Relaxed point defects in ZnSe2Li2 (P-4m2)

Each is one defect in a periodic cell, named by the atoms that it adds and removes. Nearby atoms may have rearranged, and its site needn't be the most stable one. Unless it was free, the lattice is the bulk crystal's, which may come from another functional.

One Se vacancy (Li48Se47Zn24, charge +2), loosely relaxed in r2SCAN+rVV10:
119
Lattice="8.2091 8.2091 0 -8.2091 8.2091 0 0 0 17.3067" pbc="T T T"
Se -4 10.259 1.265
Se 0.003 10.26 1.349
Se 3.999 10.258 1.267
Se -4.113 6.163 1.36
Se 0.009 6.221 1.404
Se 4.1 6.158 1.36
Se 0.005 14.306 1.4
Zn -6.125 6.142 2.729
Zn 6.124 6.143 2.723
Zn -2.085 6.171 2.721
Zn 2.086 6.172 2.729
Zn -1.997 10.262 2.723
Zn 1.998 10.263 2.723
Zn -5.551 10.261 3.031
Zn 5.546 10.262 3.031
Se -2.013 4.082 4.119
Se 2.012 4.082 4.119
Se -6.195 8.233 4.118
Se -2.076 8.211 4.137
Se 2.075 8.213 4.136
Se 6.195 8.233 4.119
Se -2.076 12.312 4.138
Se 2.075 12.311 4.138
Li 0 0.03 5.627
Li -4.087 4.109 5.597
Li 0 4.075 5.627
Li 4.086 4.11 5.597
Li -4.122 8.205 5.597
Li 0 8.213 5.565
Li 4.121 8.205 5.596
Li 0 12.311 5.565
Li -2.062 6.176 5.723
Li 2.062 6.176 5.723
Li -2.058 10.262 5.724
Li 2.058 10.262 5.724
Li -2.062 14.348 5.723
Li 2.062 14.347 5.724
Li -2.021 2.052 5.792
Li 2.021 2.053 5.792
Se 0 6.148 7.124
Se -4.105 6.157 7.141
Se 4.104 6.158 7.141
Se -4.112 10.262 7.143
Se 0 10.262 7.131
Se 4.112 10.261 7.143
Se 0 14.376 7.125
Se 0 2.052 7.189
Li 0 8.21 8.649
Li 0 12.313 8.648
Li -4.107 4.107 8.662
Li 0 4.115 8.678
Li 4.107 4.107 8.662
Li -6.158 6.157 8.657
Li -2.051 6.158 8.657
Li 2.051 6.158 8.657
Li 6.158 6.157 8.657
Li -4.102 8.208 8.662
Li 4.102 8.208 8.663
Li -6.149 10.262 8.687
Li -2.048 10.262 8.658
Li 2.048 10.262 8.658
Li 6.148 10.262 8.686
Li 0 16.408 8.678
Se -2.056 4.109 10.168
Se 2.055 4.109 10.168
Se -6.154 8.206 10.168
Se -2.05 8.211 10.163
Se 2.05 8.211 10.163
Se 6.153 8.206 10.168
Se -2.05 12.313 10.163
Se 2.05 12.313 10.163
Li -2.05 6.16 11.581
Li 2.049 6.16 11.581
Li -6.145 10.262 11.583
Li -2.048 10.262 11.589
Li 2.048 10.262 11.59
Li 6.144 10.262 11.583
Li -2.05 14.364 11.581
Li 2.05 14.363 11.581
Li -0.001 4.108 11.729
Li -4.103 8.214 11.737
Li 0 8.21 11.741
Li 4.102 8.215 11.738
Li 8.208 8.207 11.73
Li -4.103 12.309 11.737
Li 0 12.315 11.741
Li 4.102 12.31 11.737
Se -0.001 2.054 13.156
Se -0.001 6.148 13.175
Se -4.103 6.158 13.161
Se 4.105 6.158 13.159
Se -4.111 10.261 13.186
Se 0 10.263 13.176
Se 4.111 10.263 13.188
Se -0.001 14.376 13.175
Zn -2.028 2.049 14.543
Zn 2.027 2.053 14.546
Zn -6.14 6.145 14.549
Zn 6.14 6.145 14.55
Zn 2.068 6.173 14.55
Zn -2.068 6.173 14.55
Zn -2.048 10.263 14.572
Zn 2.047 10.263 14.573
Se -2.072 4.09 15.942
Se -2.045 8.206 15.924
Se 2.041 8.204 15.934
Se 6.14 8.221 15.95
Se -2.041 12.321 15.927
Se 2.043 12.323 15.93
Se 2.066 4.1 15.953
Se -6.136 8.216 15.955
Zn 0 4.614 16.982
Zn 0 15.91 16.981
Zn -4.139 4.153 17.283
Zn 4.138 4.154 17.279
Zn -4.069 8.161 17.278
Zn -0.004 8.247 17.286
Zn 4.071 8.16 17.279
Zn 0 12.274 17.288

One Se vacancy (Li48Se47Zn24, charge -2), relaxed in r2SCAN+rVV10:
119
Lattice="8.2091 8.2091 0 -8.2091 8.2091 0 0 0 17.3067" pbc="T T T"
Zn 4.024 4.063 0.027
Zn 0.024 8.203 0.01
Zn 4.184 8.251 0.028
Zn -0.023 12.326 0.009
Zn -0.424 3.771 0.517
Zn -7.778 8.557 0.53
Se -0.034 6.172 1.347
Se 4.104 6.155 1.348
Se 0.031 14.357 1.349
Se -4.104 6.159 1.352
Se -4.095 10.23 1.379
Se 0.003 10.265 1.355
Se 4.097 10.297 1.384
Zn -1.707 2.574 2.172
Zn -6.499 9.763 2.186
Zn 2.022 6.097 2.678
Zn -2.05 6.203 2.728
Zn 6.185 6.218 2.681
Zn 2.057 10.236 2.689
Zn -2.056 10.285 2.689
Zn 2.051 14.321 2.729
Se 1.983 4.023 4.007
Se 6.225 8.283 4.014
Se 2.046 8.189 4.124
Se -2.045 12.334 4.126
Se -2.092 4.191 4.179
Se -6.115 8.123 4.181
Se -2.045 8.251 4.164
Se 2.046 12.271 4.162
Li 4.051 4.094 5.436
Li 4.158 8.217 5.437
Li -2.044 2.061 5.547
Li -0.001 4.12 5.5
Li 0.001 16.401 5.502
Li 2.036 6.091 5.607
Li 6.173 6.222 5.609
Li -4.095 8.205 5.571
Li 0.011 8.208 5.558
Li -6.165 10.25 5.551
Li -0.009 12.314 5.557
Li 4.097 12.317 5.57
Li -2.05 6.181 5.697
Li 2.058 10.227 5.678
Li -2.058 10.295 5.679
Li 2.05 14.341 5.698
Se 0 2.052 7.108
Se 4.103 6.155 7.091
Se -4.119 10.271 7.126
Se 4.118 10.25 7.124
Se -4.104 6.157 7.178
Se 0.011 6.164 7.151
Se 0 10.262 7.157
Se -0.01 14.358 7.152
Li -0.007 0.006 8.626
Li -2.044 2.043 8.615
Li 2.044 2.062 8.616
Li 0.006 4.098 8.626
Li 4.103 4.112 8.613
Li 2.066 6.163 8.629
Li 6.143 6.15 8.629
Li -4.112 8.22 8.646
Li 4.105 8.201 8.612
Li -2.065 10.263 8.644
Li 2.066 10.26 8.644
Li 4.112 12.302 8.644
Li -6.163 6.162 8.656
Li -2.046 6.151 8.655
Li 0.004 8.209 8.655
Li -0.005 12.314 8.655
Se -2.046 4.09 10.161
Se 2.063 4.116 10.163
Se -6.164 8.224 10.161
Se -2.053 8.212 10.171
Se 2.063 8.205 10.167
Se 6.144 8.197 10.163
Se -2.064 12.317 10.168
Se 2.053 12.312 10.171
Li 2.047 2.063 11.628
Li -2.05 6.146 11.614
Li -6.161 6.168 11.614
Li -2.063 10.265 11.623
Li 2.061 10.258 11.622
Li 6.16 10.251 11.627
Li 2.069 6.162 11.652
Li 6.138 6.151 11.652
Li -0.005 0.007 11.752
Li 0.003 4.098 11.751
Li 4.108 4.125 11.783
Li -4.112 8.224 11.762
Li 0.005 8.203 11.761
Li 4.099 8.188 11.783
Li -0.006 12.32 11.761
Li 4.11 12.3 11.763
Se -4.106 6.158 13.148
Se -0.001 2.053 13.176
Se 0.016 6.146 13.176
Se 4.112 10.241 13.189
Se -4.114 10.282 13.189
Se -0.001 10.262 13.17
Se -0.018 14.377 13.176
Se 4.104 6.157 13.268
Zn -6.163 6.165 14.602
Zn -2.047 6.152 14.6
Zn 2.053 10.229 14.623
Zn -2.055 10.297 14.625
Zn 2.042 2.085 14.683
Zn 2.01 6.027 14.732
Zn 6.197 6.289 14.732
Zn 6.165 10.233 14.682
Se -2.096 4.128 15.92
Se -6.116 8.189 15.923
Se -2.018 8.218 15.922
Se 2.015 12.305 15.92
Se 2.092 8.18 15.963
Se -2.094 12.347 15.965
Se 1.863 4.022 16.15
Se 6.344 8.295 16.144
Zn -4.072 8.22 17.284
Zn 4.07 12.307 17.283

One Se vacancy (Li48Se47Zn24, charge +1, atomic moments summing to 0.5 μB), relaxed in r2SCAN+rVV10:
119
Lattice="8.2091 8.2091 0 -8.2091 8.2091 0 0 0 17.3067" pbc="T T T"
Se -4.001 10.261 1.25
Se 4.002 10.261 1.249
Se -4.107 6.157 1.372
Se 0.002 6.231 1.406
Se 4.102 6.158 1.372
Se -0.002 10.26 1.357
Se 0.003 14.296 1.404
Zn -6.133 6.142 2.747
Zn 6.133 6.143 2.744
Zn -2.076 6.171 2.745
Zn 2.076 6.172 2.748
Zn -2.019 10.262 2.733
Zn 2.018 10.262 2.732
Zn -5.372 10.262 3.163
Zn 5.372 10.262 3.163
Se -2.015 4.103 4.128
Se 2.017 4.102 4.127
Se -6.193 8.212 4.127
Se -2.079 8.217 4.141
Se 2.082 8.218 4.141
Se 6.195 8.211 4.128
Se -2.079 12.307 4.142
Se 2.082 12.305 4.142
Li 0.001 0.019 5.617
Li -4.081 4.104 5.592
Li 0.001 4.087 5.615
Li 4.082 4.104 5.591
Li -4.127 8.21 5.591
Li 0.001 8.209 5.551
Li 4.128 8.21 5.591
Li 0.001 12.314 5.552
Li -2.06 6.17 5.712
Li 2.06 6.17 5.712
Li -2.07 10.262 5.717
Li 2.071 10.262 5.718
Li -2.06 14.353 5.712
Li 2.06 14.353 5.712
Li -2.023 2.053 5.784
Li 2.024 2.053 5.784
Se -4.104 6.157 7.149
Se 0.001 6.153 7.141
Se 4.105 6.157 7.149
Se 0.001 10.262 7.133
Se 0.001 14.37 7.141
Se 0.001 2.053 7.191
Se -4.113 10.262 7.166
Se 4.115 10.262 7.167
Li -0.001 8.212 8.645
Li -0.001 12.312 8.645
Li -4.106 4.108 8.661
Li -0.001 4.117 8.672
Li 4.105 4.108 8.661
Li -2.05 6.159 8.653
Li 2.05 6.159 8.653
Li -4.104 8.207 8.661
Li 4.102 8.207 8.662
Li -6.15 10.262 8.684
Li -2.048 10.262 8.655
Li 2.049 10.262 8.655
Li 6.15 10.262 8.685
Li -2.051 14.365 8.653
Li 2.051 14.365 8.653
Li -0.001 16.406 8.672
Se -2.054 4.108 10.167
Se 2.052 4.109 10.167
Se -6.156 8.206 10.167
Se -2.051 8.211 10.162
Se 2.049 8.211 10.162
Se 6.155 8.206 10.167
Se -2.05 12.313 10.162
Se 2.049 12.313 10.162
Li -2.051 6.16 11.579
Li 2.048 6.16 11.58
Li -6.149 10.262 11.583
Li -2.05 10.262 11.59
Li 2.046 10.262 11.589
Li 6.146 10.262 11.584
Li -2.051 14.364 11.58
Li 2.048 14.364 11.58
Li -0.001 0 11.724
Li -0.001 4.106 11.724
Li -4.104 8.213 11.731
Li -0.001 8.211 11.735
Li 4.102 8.213 11.731
Li -4.104 12.311 11.73
Li -0.001 12.313 11.734
Li 4.102 12.311 11.73
Se 0 2.053 13.152
Se -0.001 6.148 13.153
Se -4.105 6.157 13.15
Se 4.103 6.157 13.15
Se -4.113 10.262 13.163
Se -0.001 10.263 13.165
Se 4.111 10.262 13.163
Se -0.001 14.376 13.153
Zn -2.036 2.053 14.544
Zn 2.034 2.052 14.546
Zn 6.146 6.148 14.549
Zn -2.062 6.169 14.55
Zn 2.059 6.17 14.549
Zn 2.06 14.356 14.548
Zn -2.059 10.263 14.57
Zn 2.056 10.264 14.572
Se -2.074 4.091 15.932
Se 2.075 4.094 15.934
Se -6.135 8.221 15.936
Se -2.04 8.202 15.918
Se 2.04 8.199 15.921
Se 6.135 8.224 15.933
Se -2.041 12.322 15.917
Se 2.04 12.327 15.92
Zn -0.001 4.663 16.948
Zn -0.001 15.862 16.946
Zn -4.139 4.159 17.287
Zn 4.141 4.159 17.288
Zn -4.068 8.155 17.287
Zn -0.001 8.245 17.289
Zn 4.069 8.155 17.286
Zn -0.001 12.278 17.29

One interstitial Se atom (Li48Se49Zn24, charge -2), relaxed in r2SCAN+rVV10:
121
Lattice="8.2091 8.2091 0 -8.2091 8.2091 0 0 0 17.3067" pbc="T T T"
Se -0.023 2.078 1.284
Se -4.084 6.129 1.283
Se -0.005 6.166 1.342
Se 4.107 6.166 1.342
Se -4.086 10.287 1.285
Se -0.006 10.252 1.341
Se 4.108 10.25 1.34
Se -0.023 14.339 1.283
Zn 2.048 2.057 2.618
Zn 2.051 14.35 2.614
Zn -2.032 2.036 2.686
Zn 2.052 6.134 2.707
Zn -2.077 6.172 2.687
Zn -2.077 10.247 2.686
Zn 2.052 10.283 2.704
Zn -2.031 14.384 2.686
Se -6.149 8.201 3.816
Se -2.054 4.104 4.039
Se -2.053 12.315 4.038
Se 2.05 4.096 4.1
Se -2.086 8.21 4.12
Se 2.053 8.209 4.099
Se 6.193 8.21 4.121
Se 2.053 12.318 4.098
Li -0.031 4.155 5.521
Li 4.133 4.154 5.518
Li -0.001 8.211 5.547
Li 4.107 8.21 5.548
Li -0.027 12.268 5.518
Li 4.132 12.266 5.521
Li -8.077 8.205 5.585
Li -4.233 8.218 5.585
Li -2.001 6.124 5.676
Li 6.104 6.122 5.675
Li 2.052 6.159 5.683
Li -1.998 10.3 5.675
Li 2.054 10.26 5.682
Li 6.106 10.297 5.677
Li 2.05 2.074 5.866
Li -6.152 6.153 5.851
Se -0.237 2.345 7.147
Se -3.869 5.868 7.145
Se 0.041 6.209 7.131
Se 4.064 6.208 7.131
Se -6.155 8.215 7.125
Se 0.042 10.214 7.13
Se 4.064 10.212 7.131
Se -3.866 10.555 7.143
Se -0.234 14.08 7.141
Li -8.161 8.213 8.514
Li -4.148 8.211 8.511
Li 2.052 6.169 8.636
Li -6.155 6.25 8.602
Li -0.004 8.212 8.638
Li 4.108 8.21 8.639
Li -6.158 10.172 8.61
Li 2.053 10.253 8.636
Li -0.023 4.178 8.688
Li 4.128 4.177 8.686
Li -2.011 6.121 8.663
Li 6.117 6.122 8.662
Li -2.009 10.302 8.663
Li 6.115 10.301 8.665
Li -0.021 12.247 8.684
Li 4.128 12.244 8.686
Se 2.053 4.122 10.186
Se -2.062 8.211 10.165
Se 2.052 8.211 10.174
Se 6.164 8.21 10.166
Se 2.053 12.3 10.186
Se -2.053 4.107 10.254
Se -2.051 12.316 10.252
Se -6.164 8.21 10.458
Li -2.03 2.036 11.607
Li 2.051 2.084 11.639
Li -2.074 6.177 11.606
Li 2.052 6.163 11.593
Li -2.074 10.245 11.605
Li 2.052 10.258 11.592
Li 2.052 14.336 11.639
Li -2.03 14.385 11.606
Li -0.012 8.211 11.71
Li 4.116 8.21 11.711
Li 0.001 4.114 11.761
Li 4.104 4.114 11.76
Li -8.2 8.21 11.814
Li -4.121 8.21 11.809
Li 0.001 12.307 11.76
Li 4.103 12.307 11.761
Se -0.011 2.076 13.211
Se -4.093 6.135 13.21
Se 0.004 6.177 13.171
Se 4.1 6.176 13.17
Se 0.004 10.244 13.17
Se 4.1 10.243 13.171
Se -4.093 10.285 13.209
Se -0.011 14.343 13.211
Zn 2.053 2.056 14.599
Zn -2.043 6.155 14.588
Zn 2.052 6.169 14.576
Zn 6.148 6.153 14.589
Zn 2.052 10.248 14.576
Zn -2.043 10.261 14.587
Zn 6.148 10.262 14.588
Zn 2.053 14.362 14.599
Se -2.053 4.104 15.928
Se 2.052 4.124 15.93
Se -6.158 8.209 15.931
Se -2.038 8.208 15.937
Se 2.051 8.209 15.931
Se 6.144 8.208 15.936
Se -2.052 12.311 15.929
Se 2.052 12.293 15.929
Zn -0.006 4.132 17.282
Zn 4.11 4.132 17.282
Zn -4.104 8.208 17.29
Zn 0.009 8.208 17.299
Zn 4.095 8.208 17.296
Zn 8.207 8.209 17.29
Zn -0.005 12.285 17.282
Zn 4.11 12.285 17.281

One interstitial Se atom (Li48Se49Zn24, charge -1, atomic moments summing to 0.7 μB), loosely relaxed in r2SCAN+rVV10:
121
Lattice="8.2091 8.2091 0 -8.2091 8.2091 0 0 0 17.3067" pbc="T T T"
Se -0.032 2.082 1.293
Se -4.071 6.129 1.293
Se 4.113 6.18 1.341
Se -0.01 10.241 1.343
Se -4.097 10.277 1.28
Se -0.01 14.352 1.281
Se 0.003 6.167 1.352
Se 4.101 10.252 1.352
Zn 2.042 2.08 2.6
Zn 2.063 14.339 2.596
Zn -2.042 2.045 2.69
Zn -2.062 6.165 2.69
Zn 2.064 6.155 2.692
Zn -2.089 10.263 2.679
Zn 2.041 10.267 2.693
Zn -2.02 14.365 2.678
Se -6.153 8.209 3.814
Se -2.053 12.314 4.049
Se -2.051 4.105 4.101
Se 2.062 4.104 4.096
Se -2.071 8.212 4.113
Se 2.052 8.21 4.108
Se 6.175 8.207 4.113
Se 2.043 12.316 4.096
Li 0.01 4.113 5.52
Li 4.137 4.176 5.527
Li -8.118 8.135 5.521
Li -0.001 8.195 5.546
Li 4.105 8.225 5.547
Li -4.192 8.285 5.524
Li -0.033 12.245 5.528
Li 4.096 12.305 5.516
Li 6.078 6.124 5.667
Li -2.046 6.163 5.661
Li 2.032 6.163 5.675
Li -6.037 10.262 5.713
Li -1.973 10.296 5.667
Li 2.072 10.257 5.675
Li 6.152 10.256 5.661
Li 1.934 14.364 5.714
Se -0.069 2.147 7.134
Se -4.036 6.06 7.132
Se -0.014 6.145 7.128
Se 4.039 6.231 7.129
Se -6.156 8.209 7.131
Se 0.066 10.188 7.129
Se 4.118 10.274 7.127
Se -3.845 10.551 7.137
Se -0.259 14.079 7.138
Li 2.035 6.167 8.637
Li -0.004 8.19 8.641
Li 4.108 8.229 8.641
Li -4.153 8.312 8.641
Li 2.069 10.253 8.637
Li 0.047 16.317 8.643
Li 0.01 4.123 8.671
Li 4.137 4.195 8.676
Li 6.091 6.121 8.668
Li -2.052 6.162 8.664
Li -6.063 10.217 8.667
Li -1.987 10.298 8.667
Li 6.155 10.257 8.665
Li -0.032 12.225 8.676
Li 4.095 12.295 8.671
Li 1.958 14.412 8.667
Se -2.052 4.105 10.181
Se 2.055 4.115 10.176
Se -2.064 8.21 10.172
Se 2.052 8.21 10.165
Se 6.166 8.209 10.173
Se -2.053 12.315 10.247
Se 2.049 12.305 10.177
Se -6.161 8.21 10.474
Li -2.032 2.047 11.602
Li -2.072 6.164 11.601
Li 2.056 6.164 11.593
Li -2.079 10.25 11.615
Li 2.049 10.256 11.593
Li -2.027 14.379 11.616
Li 2.049 2.095 11.667
Li -0.001 4.117 11.743
Li -0.009 8.211 11.719
Li 4.113 8.209 11.719
Li 4.105 12.302 11.744
Li 2.055 14.325 11.667
Li 4.108 4.112 11.764
Li -4.113 8.204 11.849
Li -0.004 12.309 11.763
Li 0.005 0.006 11.855
Se -0.017 2.096 13.213
Se -4.087 6.115 13.211
Se 0.002 6.17 13.161
Se 4.099 6.176 13.17
Se 0.005 10.244 13.169
Se 4.102 10.25 13.161
Se -4.097 10.289 13.22
Se -0.007 14.339 13.221
Zn 2.049 2.062 14.617
Zn -6.152 6.151 14.616
Zn -2.035 6.151 14.588
Zn 2.05 6.18 14.574
Zn 6.144 6.155 14.591
Zn 2.053 10.242 14.573
Zn -2.039 10.266 14.591
Zn 6.141 10.271 14.587
Se -2.051 4.106 15.93
Se 2.046 4.134 15.943
Se -2.04 8.205 15.934
Se 2.052 8.211 15.947
Se 6.144 8.216 15.933
Se -2.054 12.315 15.928
Se 2.061 12.287 15.942
Se -6.159 8.211 15.953
Zn -0.011 4.138 17.284
Zn 4.11 4.138 17.283
Zn -4.094 8.202 17.283
Zn -0.002 8.204 17.291
Zn 4.106 8.218 17.291
Zn 8.194 8.218 17.281
Zn -0.007 12.281 17.28
Zn 4.118 12.282 17.286

Se in place of one Li atom (Li47Se49Zn24, charge +1), loosely relaxed in r2SCAN+rVV10:
120
Lattice="8.2091 8.2091 0 -8.2091 8.2091 0 0 0 17.3067" pbc="T T T"
Se -0.004 2.077 1.317
Se -4.06 6.116 1.315
Se 4.052 6.117 1.313
Se -4.092 10.27 1.331
Se 4.087 10.274 1.327
Se -0.001 14.333 1.33
Se 0 6.166 1.364
Se -0.002 10.255 1.374
Zn -2.064 2.297 2.582
Zn 2.057 2.298 2.582
Zn -2.097 14.158 2.565
Zn 2.089 14.159 2.569
Zn -2.038 6.148 2.716
Zn 2.035 6.149 2.717
Zn -2.056 10.242 2.701
Zn 2.051 10.244 2.701
Se -6.046 8.216 3.848
Se 6.035 8.215 3.841
Se -2.136 8.206 4.135
Se 2.134 8.207 4.134
Se -2.067 12.289 4.144
Se 2.067 12.289 4.145
Se -2.016 4.125 4.17
Se 2.016 4.125 4.171
Se -0.009 15.968 4.883
Li -0.001 8.222 5.536
Li -4.067 4.075 5.575
Li 4.068 4.076 5.575
Li 0.001 12.282 5.573
Li -1.894 1.984 5.741
Li 1.901 1.992 5.743
Li -0.001 4.148 5.681
Li -2.055 6.185 5.729
Li 2.054 6.185 5.73
Li -4.129 8.206 5.666
Li 4.128 8.205 5.664
Li -2.076 10.242 5.723
Li 2.078 10.242 5.723
Li 2.037 14.248 5.749
Li -2.036 14.24 5.752
Se -4.126 6.155 7.147
Se 4.126 6.155 7.147
Se -4.152 10.256 7.134
Se 0 10.258 7.133
Se 4.154 10.255 7.133
Se 0 6.22 7.155
Se 0.001 2.215 7.306
Se 0.001 14.267 7.295
Li 0.001 0.055 8.617
Li -2.032 2.107 8.713
Li 2.034 2.106 8.714
Li -4.094 4.102 8.678
Li 4.094 4.103 8.679
Li -6.138 6.159 8.731
Li -2.061 6.18 8.677
Li 2.061 6.18 8.677
Li 6.138 6.159 8.732
Li -4.125 8.224 8.684
Li 0 8.236 8.673
Li 4.126 8.225 8.684
Li -2.079 10.26 8.655
Li 2.08 10.259 8.655
Li 0.001 4.201 8.751
Li 0 12.214 8.755
Se -2.072 4.149 10.212
Se 2.072 4.149 10.213
Se -6.16 8.225 10.18
Se -2.061 8.227 10.168
Se 2.06 8.227 10.168
Se 6.16 8.225 10.18
Se -2.067 12.305 10.19
Se 2.067 12.305 10.189
Li -2.056 2.07 11.612
Li 2.054 2.07 11.613
Li -6.157 6.168 11.617
Li -2.062 6.19 11.625
Li 2.061 6.19 11.625
Li 6.156 6.168 11.618
Li -2.062 10.261 11.617
Li 2.06 10.262 11.618
Li -0.001 0.007 11.741
Li -0.001 8.223 11.74
Li -4.103 4.12 11.787
Li -0.001 4.127 11.778
Li 4.102 4.121 11.788
Li -4.116 8.223 11.754
Li 4.115 8.223 11.754
Li -0.001 12.317 11.771
Se -0.002 2.052 13.172
Se -4.113 6.181 13.192
Se -0.001 6.185 13.182
Se 4.112 6.181 13.192
Se -4.11 10.263 13.188
Se -0.001 10.261 13.176
Se 4.107 10.264 13.188
Se -0.001 14.378 13.177
Zn -2.042 2.048 14.582
Zn 2.038 2.047 14.581
Zn -2.053 6.179 14.584
Zn 2.051 6.179 14.583
Zn -2.053 10.252 14.581
Zn 2.05 10.253 14.582
Zn -2.043 14.369 14.59
Zn 2.041 14.369 14.589
Se -2.04 4.111 15.917
Se 2.037 4.109 15.916
Se -2.045 12.307 15.931
Se 2.043 12.309 15.932
Se -6.161 8.208 15.951
Se -2.052 8.217 15.954
Se 2.047 8.216 15.954
Se 6.158 8.209 15.952
Zn -4.114 12.296 17.228
Zn 4.111 12.299 17.226
Zn -0.001 4.145 17.264
Zn -4.109 8.195 17.285
Zn -0.002 8.214 17.3
Zn 4.104 8.194 17.283
Zn -0.001 12.276 17.275
Zn -0.001 16.404 17.283

Se in place of one Li atom (Li47Se49Zn24, charge +3), loosely relaxed in r2SCAN+rVV10:
120
Lattice="8.2091 8.2091 0 -8.2091 8.2091 0 0 0 17.3067" pbc="T T T"
Zn 0.002 8.207 -0.001
Se 0.003 2.088 1.296
Se -4.082 6.137 1.329
Se 4.087 6.141 1.335
Se -4.085 10.275 1.329
Se 4.082 10.271 1.336
Se -0.003 14.325 1.295
Se -0.002 6.169 1.373
Se 0.002 10.246 1.372
Zn -2.054 2.339 2.549
Zn 2.055 2.344 2.541
Zn 2.057 14.074 2.541
Zn -2.055 14.078 2.55
Zn -2.046 6.177 2.711
Zn 2.045 6.18 2.711
Zn -2.046 10.238 2.71
Zn 2.046 10.235 2.711
Se -6.148 8.207 3.837
Se 6.141 8.207 3.842
Se -2.157 8.208 4.134
Se 2.159 8.208 4.138
Se -2.043 4.137 4.156
Se 2.041 4.136 4.154
Se -2.046 12.278 4.155
Se 2.044 12.278 4.153
Se 0.003 16.409 5.013
Li -0.001 8.209 5.517
Li 4.101 4.103 5.575
Li -0.002 4.177 5.604
Li -0.002 12.239 5.598
Li 4.104 12.311 5.575
Li -2 2.139 5.743
Li 1.995 2.139 5.743
Li -2.072 6.195 5.733
Li 2.07 6.194 5.735
Li -4.15 8.208 5.663
Li 4.149 8.208 5.669
Li -2.073 10.222 5.733
Li 2.071 10.222 5.735
Li -2.005 14.271 5.742
Li 2.001 14.272 5.741
Se -4.145 6.159 7.136
Se -0.002 6.19 7.146
Se 4.14 6.159 7.139
Se -0.002 10.229 7.144
Se -4.146 10.258 7.136
Se 4.141 10.258 7.139
Se -0.003 2.193 7.273
Se -0.003 14.227 7.27
Li -0.003 0.002 8.657
Li -2.067 2.068 8.717
Li 2.062 2.07 8.718
Li -4.106 4.105 8.669
Li 4.102 4.104 8.669
Li 6.141 6.144 8.716
Li -2.076 6.175 8.656
Li 2.073 6.174 8.661
Li -4.128 8.21 8.679
Li 0 8.21 8.675
Li 4.121 8.21 8.681
Li -2.077 10.244 8.654
Li 2.073 10.246 8.659
Li 2.063 14.35 8.718
Li -0.001 4.234 8.767
Li -0.001 12.183 8.767
Se -2.062 4.132 10.198
Se 2.061 4.13 10.199
Se -6.167 8.21 10.186
Se -2.065 8.21 10.172
Se 2.062 8.21 10.174
Se 6.158 8.21 10.188
Se -2.061 12.288 10.196
Se 2.061 12.291 10.197
Li -2.05 2.057 11.621
Li 2.046 2.058 11.618
Li -2.06 6.179 11.628
Li 2.058 6.177 11.624
Li -2.06 10.242 11.628
Li 2.058 10.244 11.624
Li -2.05 14.362 11.621
Li 2.046 14.362 11.618
Li -4.117 8.21 11.728
Li 0 8.21 11.706
Li 4.111 8.21 11.736
Li 8.205 8.209 11.746
Li -4.104 4.103 11.76
Li 0 4.12 11.761
Li 4.104 4.108 11.76
Li 0 12.3 11.759
Se -0.002 2.059 13.196
Se -4.108 6.17 13.198
Se 0 6.182 13.201
Se 4.107 6.166 13.202
Se -4.107 10.249 13.199
Se 0 10.238 13.2
Se 4.107 10.253 13.203
Se -0.002 14.359 13.196
Zn -2.048 2.051 14.595
Zn 2.047 2.058 14.593
Zn -2.057 6.178 14.594
Zn 2.056 6.184 14.593
Zn -2.056 10.238 14.596
Zn 2.056 10.234 14.591
Zn -2.049 14.361 14.594
Zn 2.047 14.355 14.594
Se -2.055 4.118 15.928
Se 2.047 4.117 15.928
Se -6.156 8.209 15.941
Se 6.166 8.204 15.948
Se -2.054 12.3 15.933
Se 2.046 12.294 15.931
Se -2.051 8.207 15.969
Se 2.058 8.211 15.976
Zn 4.101 4.109 17.246
Zn 4.101 12.303 17.246
Zn -0.004 4.167 17.252
Zn -8.2 8.206 17.264
Zn -4.119 8.205 17.282
Zn 4.128 8.208 17.284
Zn -0.004 12.247 17.254
